Relaxed structures: La2MoN2O2

In La2MoN2O2 at 2.5 GPa, every La atom was replaced by Sc, Y, Pr or Lu. Each began in the structure of La2MoN2O2, and the atoms and the lattice relaxed at 2.5 GPa within its symmetry.

Sc2MoN2O2 (P-6m2), at 2.5 GPa, spin-polarized, relaxed in PBE (VASP):
{"group": "P-6m2", "cell": {"a": 3.239, "c": 9.358}, "sites": [["Mo", "1b", 0, 0, 0.5], ["N", "1a", 0, 0, 0], ["N", "1f", "2/3", "1/3", 0.5], ["O", "2g", 0, 0, 0.2715], ["Sc", "2h", "1/3", "2/3", 0.1545]]}

Y2MoN2O2 (P-6m2), at 2.5 GPa, spin-polarized, relaxed in PBE (VASP):
{"group": "P-6m2", "cell": {"a": 3.368, "c": 9.676}, "sites": [["Mo", "1b", 0, 0, 0.5], ["N", "1a", 0, 0, 0], ["N", "1f", "2/3", "1/3", 0.5], ["O", "2g", 0, 0, 0.2802], ["Y", "2h", "1/3", "2/3", 0.1595]]}

Lu2MoN2O2 (P-6m2), at 2.5 GPa, spin-polarized, relaxed in PBE (VASP):
{"group": "P-6m2", "cell": {"a": 3.326, "c": 9.613}, "sites": [["Lu", "2h", "1/3", "2/3", 0.1572], ["Mo", "1b", 0, 0, 0.5], ["N", "1a", 0, 0, 0], ["N", "1f", "2/3", "1/3", 0.5], ["O", "2g", 0, 0, 0.2775]]}
